Relaxed surfaces of GeC7Si6 (Cmc21)

Miller indices refer to the conventional cell with roughly a = 3.1 Å, b = 37.6 Å, c = 5.1 Å. A slab's termination, or an adsorbate's site, needn't be the most stable one. Unless it was free, the lattice is the bulk crystal's, which may come from another functional.

A (010) slab (14 C, 2 Ge and 12 Si atoms), relaxed in r2SCAN:
28
Lattice="3.0957 0 0 0 5.0857 0 0 0 30.8299" pbc="T T F"
C 0 0.632 7.066
Ge 0 2.437 7.145
Si 1.548 0.037 7.812
C 1.548 3.254 7.889
C 1.548 0.634 9.658
Si 1.548 2.527 9.681
Si 0 0.01 10.532
C 0 3.182 10.537
C 0 0.634 12.32
Si 0 2.54 12.318
Si 1.548 0.003 13.199
C 1.548 3.178 13.195
C 1.548 0.634 14.977
Si 1.548 2.543 14.973
Si 0 0.001 15.857
C 0 3.177 15.853
C 0 0.635 17.635
Si 0 2.545 17.631
C 1.548 3.177 18.51
Si 1.548 5.083 18.512
C 1.548 0.639 20.293
Si 1.548 2.553 20.298
Si 0 5.07 21.149
C 0 3.177 21.172
C 0 0.711 22.941
Si 0 2.579 23.018
Ge 1.548 4.98 23.685
C 1.548 3.175 23.764

A (170) slab (56 C, 8 Ge and 48 Si atoms), relaxed in r2SCAN:
112
Lattice="5.0857 0 0 0 21.6719 0 0 0 22.9053" pbc="T T F"
C 3.249 2.428 7.002
C 3.168 20.837 7.023
C 3.252 5.466 7.109
C 3.252 8.533 7.122
C 3.253 11.602 7.132
C 3.252 14.669 7.126
C 3.249 17.738 7.084
Ge 4.972 20.886 7.069
Si 4.961 2.395 7.215
Si 4.97 17.731 7.219
Si 4.974 5.458 7.254
Si 4.974 8.53 7.268
Si 4.974 11.601 7.277
Si 4.974 14.666 7.267
Ge 2.564 0.819 7.742
C 0.705 19.28 7.737
C 0.617 0.836 7.829
C 0.696 3.914 7.842
Si 2.593 3.922 7.799
Si 2.598 6.996 7.832
Si 2.598 10.066 7.844
Si 2.598 13.137 7.849
Si 2.596 16.21 7.828
Si 2.571 19.284 7.755
C 0.699 6.991 7.857
C 0.699 10.064 7.87
C 0.699 13.135 7.876
C 0.696 16.207 7.853
C 3.094 19.288 9.621
Ge 5.045 19.334 9.643
Si 5.053 0.823 9.669
C 3.189 0.853 9.659
C 3.172 3.901 9.662
Si 5.069 3.9 9.678
C 3.173 6.983 9.686
Si 5.069 6.981 9.691
C 3.173 10.06 9.699
Si 5.069 10.06 9.705
C 3.173 13.137 9.705
Si 5.07 13.135 9.711
C 3.174 16.212 9.687
Si 5.066 16.204 9.689
C 0.638 2.356 10.532
Si 2.545 2.366 10.537
C 0.637 5.437 10.539
Si 2.548 5.438 10.542
C 0.651 17.733 10.516
Si 2.528 17.752 10.536
Ge 2.524 20.923 10.535
C 0.637 8.517 10.552
Si 2.547 8.518 10.56
C 0.637 11.596 10.567
Si 2.548 11.597 10.571
C 0.636 14.675 10.568
Si 2.548 14.678 10.572
C 0.562 20.958 10.56
Si 0.005 2.351 12.333
C 3.179 2.354 12.338
Si 0.005 5.432 12.334
C 3.18 5.432 12.338
Si 0.005 8.511 12.346
C 3.105 17.743 12.345
C 3.18 8.512 12.353
Si 0.005 11.591 12.363
C 3.18 11.592 12.367
Si 0.002 14.663 12.368
C 3.18 14.673 12.373
Ge 5.067 17.778 12.371
Si 5.071 20.949 12.369
C 3.194 20.967 12.39
C 0.631 0.817 13.218
Si 2.523 0.825 13.216
C 0.631 3.892 13.2
Si 2.527 3.893 13.194
C 0.63 6.968 13.207
Si 2.527 6.969 13.2
C 0.63 10.046 13.22
Si 2.526 10.047 13.214
C 0.629 13.128 13.243
Si 2.526 13.129 13.227
C 0.646 16.175 13.247
Si 2.511 16.206 13.237
C 0.551 19.413 13.284
Ge 2.502 19.367 13.262
C 3.242 3.894 15.03
C 3.242 6.965 15.035
C 3.242 10.037 15.048
Si 0.053 0.818 15.077
C 3.239 0.821 15.053
Si 0.055 3.892 15.056
Si 0.055 6.963 15.061
Si 0.055 10.033 15.073
Si 0.051 13.107 15.106
C 3.239 13.115 15.064
C 3.16 16.193 15.076
Ge 0.021 16.21 15.164
Si 0.028 19.417 15.15
C 3.248 19.421 15.168
Si 2.431 2.362 15.638
Si 2.432 5.428 15.628
Si 2.432 8.498 15.638
Si 2.431 11.571 15.651
Si 2.418 14.634 15.691
Si 2.427 20.97 15.686
C 0.709 2.36 15.78
C 0.71 5.427 15.774
C 0.71 8.496 15.783
C 0.709 11.563 15.797
Ge 2.429 17.815 15.837
C 0.706 20.963 15.821
C 0.706 14.601 15.904
C 0.626 17.864 15.882

A (150) slab (56 C, 8 Ge and 48 Si atoms), relaxed in r2SCAN with the first 44 atoms held:
112
Lattice="5.0857 0 0 0 20.302 0 0 0 25.6074" pbc="T T F"
Si 0.004 17.534 10.584
C 3.186 17.543 10.587
Ge 2.527 2.03 10.888
C 0.57 2.07 10.904
Si 0.008 14.491 11.003
C 3.184 14.492 11.004
C 0.659 19.156 11.252
Si 2.531 19.181 11.263
Si 0.008 11.444 11.421
C 3.184 11.444 11.421
C 0.641 16.132 11.68
Si 2.55 16.135 11.681
Si 0.008 8.396 11.839
C 3.184 8.396 11.839
C 0.642 13.086 12.098
Si 2.55 13.086 12.098
Si 0.007 5.347 12.256
C 3.184 5.35 12.257
C 0.642 10.038 12.516
Si 2.551 10.038 12.516
C 3.201 2.327 12.684
Si 5.074 2.301 12.674
C 0.642 6.99 12.933
Si 2.551 6.991 12.933
C 3.113 19.412 13.032
Ge 5.07 19.452 13.049
C 0.643 3.939 13.349
Si 2.547 3.948 13.353
Si 0.004 16.354 13.446
C 3.186 16.363 13.449
Ge 2.527 0.85 13.75
C 0.57 0.89 13.766
Si 0.008 13.311 13.865
C 3.184 13.312 13.866
C 0.659 17.975 14.114
Si 2.531 18.001 14.125
Si 0.008 10.264 14.283
C 3.184 10.264 14.283
C 0.641 14.952 14.542
Si 2.55 14.955 14.543
Si 0.008 7.216 14.701
C 3.184 7.216 14.701
C 0.642 11.906 14.96
Si 2.55 11.906 14.96
C 3.284 4.751 6.899
Si 4.998 4.784 7.183
C 3.177 1.498 7.379
Ge 4.981 1.553 7.428
C 0.744 6.266 7.692
Si 2.481 6.081 7.767
C 3.26 18.739 7.836
Ge 2.569 3.229 7.879
C 0.619 3.261 7.958
Si 4.981 18.746 7.966
C 0.712 0.045 8.301
Si 2.579 0.056 8.316
C 3.266 15.681 8.256
Si 4.988 15.695 8.392
C 3.265 12.627 8.669
Si 4.987 12.645 8.809
C 0.711 17.303 8.772
Si 2.611 17.305 8.755
C 3.259 9.576 9.089
Si 4.985 9.589 9.243
Si 2.613 14.249 9.173
C 0.714 14.25 9.191
Si 0.034 6.544 9.372
C 3.222 6.551 9.399
C 0.711 11.201 9.607
Si 2.611 11.201 9.589
C 3.195 3.512 9.785
Si 5.067 3.489 9.806
Si 2.583 8.186 10.046
C 0.687 8.159 10.072
C 3.098 0.296 10.165
Ge 5.051 0.34 10.184
C 0.647 5.122 10.493
Si 2.553 5.117 10.49
Si 0.012 4.17 15.108
C 3.188 4.157 15.112
Si 2.529 8.857 15.346
C 0.634 8.856 15.358
Si 0.017 1.094 15.575
C 3.236 1.131 15.584
C 0.636 5.804 15.787
Si 2.539 5.8 15.774
C 3.174 18.228 15.945
Ge 0.037 18.256 16.016
C 0.679 2.728 16.205
Si 2.573 2.744 16.251
Si 0.068 15.183 16.386
C 3.256 15.186 16.354
Ge 2.439 19.937 16.474
C 0.631 19.985 16.538
Si 0.07 12.142 16.788
C 3.258 12.143 16.767
Si 2.432 16.773 16.767
C 0.72 16.769 16.976
Si 0.062 9.101 17.194
C 3.249 9.1 17.165
Si 2.445 13.743 17.153
C 0.725 13.756 17.296
Si 0.06 6.063 17.632
C 3.245 6.06 17.611
Si 2.441 10.699 17.559
C 0.72 10.716 17.705
Si 5.021 3.245 17.818
C 3.286 3.05 17.927
Si 2.44 7.663 17.975
C 0.717 7.682 18.122
Si 2.473 4.562 18.381
C 0.744 4.632 18.584

A (130) slab (56 C, 8 Ge and 48 Si atoms), relaxed in r2SCAN:
112
Lattice="5.0857 0 0 0 19.3349 0 0 0 25.9345" pbc="T T F"
C 3.276 13.243 7.015
Si 5.005 13.341 7.205
C 3.27 2.269 7.327
C 0.733 14.904 7.435
Si 4.984 2.342 7.603
Si 2.467 14.727 7.57
C 0.731 3.88 7.903
C 3.248 10.292 7.931
Si 2.468 3.708 8.002
Si 4.971 10.332 8.073
C 0.691 11.973 8.188
Si 2.592 11.969 8.168
C 3.157 18.444 8.288
Ge 4.967 18.504 8.352
Ge 2.555 0.902 8.509
C 0.604 0.943 8.585
C 3.244 7.344 8.817
Si 4.971 7.381 8.972
Si 0.02 15.461 9.046
C 0.692 9.027 9.085
Si 2.591 9.024 9.06
C 3.211 15.484 9.086
Si 0.023 4.395 9.528
C 0.676 17.155 9.463
Si 2.544 17.194 9.465
C 3.211 4.402 9.551
C 0.674 6.088 10.001
Si 2.572 6.109 9.967
C 3.173 12.507 9.952
Si 5.076 12.513 9.963
Si 5.06 1.437 10.383
C 3.188 1.459 10.355
C 0.637 14.236 10.385
Si 2.547 14.225 10.391
C 0.639 3.147 10.837
Si 2.545 3.143 10.835
C 3.17 9.542 10.839
Si 5.069 9.543 10.848
C 0.637 11.27 11.224
Si 2.551 11.27 11.231
C 3.1 17.651 11.231
Ge 5.054 17.701 11.237
Ge 2.525 0.153 11.644
C 0.562 0.194 11.664
C 3.178 6.569 11.719
Si 5.08 6.575 11.724
C 0.636 8.306 12.109
Si 2.547 8.304 12.109
C 3.181 14.72 12.101
Si 5.083 14.707 12.099
C 0.65 16.407 12.526
Si 2.525 16.432 12.534
Si 0.001 3.619 12.551
C 3.179 3.627 12.551
C 3.179 11.766 12.949
Si 5.085 11.76 12.946
C 0.636 5.339 12.986
Si 2.542 5.345 12.988
C 3.193 0.698 13.409
Si 5.067 0.672 13.4
C 0.636 13.477 13.384
Si 2.544 13.485 13.384
C 0.638 2.384 13.834
Si 2.54 2.398 13.836
Si 0.005 8.8 13.825
C 3.179 8.799 13.826
C 0.635 10.536 14.216
Si 2.537 10.53 14.211
C 3.105 16.911 14.271
Ge 5.068 16.952 14.29
Si 0.008 5.834 14.704
C 3.18 5.835 14.71
Ge 2.511 18.739 14.697
C 0.557 18.788 14.703
C 0.628 7.562 15.096
Si 2.526 7.561 15.086
Si 0.002 13.961 15.099
C 3.182 13.957 15.097
Si 0.005 2.879 15.543
C 3.18 2.868 15.549
C 0.645 15.645 15.58
Si 2.517 15.667 15.551
C 3.217 11.016 15.933
C 0.63 4.597 15.983
Si 2.533 4.592 15.972
Si 0.029 10.995 15.967
C 0.668 12.703 16.383
Si 2.566 12.71 16.407
Si 0.001 19.245 16.469
C 3.219 19.284 16.472
C 0.668 1.621 16.848
C 3.234 8.077 16.849
Si 2.563 1.644 16.889
Si 0.048 8.08 16.875
Si 2.428 9.724 16.962
C 0.701 9.76 17.117
C 3.147 16.161 17.35
Ge 0.012 16.203 17.425
Ge 2.424 17.935 17.582
C 0.615 17.996 17.646
C 3.234 5.131 17.747
Si 0.049 5.136 17.767
Si 2.428 6.773 17.862
Si 5.011 13.396 17.933
C 0.705 6.813 18.003
C 3.274 13.225 18.031
Si 2.441 14.763 18.331
Si 5.01 2.377 18.365
C 3.275 2.201 18.5
C 0.727 14.836 18.607
Si 2.462 3.763 18.73
C 0.733 3.861 18.919

A (010) slab (28 C, 4 Ge and 24 Si atoms), relaxed in r2SCAN with the first 32 atoms held:
56
Lattice="3.0957 0 0 0 5.0857 0 0 0 49.5988" pbc="T T F"
C 1.548 0.642 14.974
Si 1.548 2.551 14.973
Si 0 0.008 15.856
C 0 3.184 15.856
C 0 0.642 17.632
Si 0 2.55 17.632
Si 1.548 0.008 18.514
C 1.548 3.184 18.515
C 1.548 0.641 20.288
Si 1.548 2.55 20.292
Si 0 0.004 21.167
C 0 3.186 21.177
C 0 0.659 22.921
Si 0 2.531 22.949
C 1.548 3.113 23.837
Ge 1.548 5.07 23.88
Ge 1.548 2.527 25.719
C 1.548 0.57 25.762
C 0 3.201 26.678
Si 0 5.074 26.65
C 0 0.643 28.422
Si 0 2.547 28.431
Si 1.548 0.007 29.307
C 1.548 3.184 29.31
C 1.548 0.642 31.084
Si 1.548 2.551 31.085
Si 0 0.008 31.967
C 0 3.184 31.967
C 0 0.642 33.743
Si 0 2.551 33.742
Si 1.548 0.008 34.625
C 1.548 3.184 34.625
C 0 0.638 7.065
Ge 0 2.443 7.145
Si 1.548 0.043 7.811
C 1.548 3.26 7.889
C 1.548 0.641 9.657
Si 1.548 2.533 9.682
Si 0 0.017 10.531
C 0 3.189 10.537
C 0 0.642 12.318
Si 0 2.548 12.319
Si 1.548 0.01 13.197
C 1.548 3.186 13.196
C 1.548 0.643 36.402
Si 1.548 2.553 36.402
Si 0 0.005 37.28
C 0 3.185 37.281
C 0 0.646 39.062
Si 0 2.56 39.068
C 1.548 3.184 39.941
Si 1.548 5.076 39.917
C 1.548 0.717 41.71
Si 1.548 2.586 41.788
C 0 3.181 42.533
Ge 0 4.986 42.454
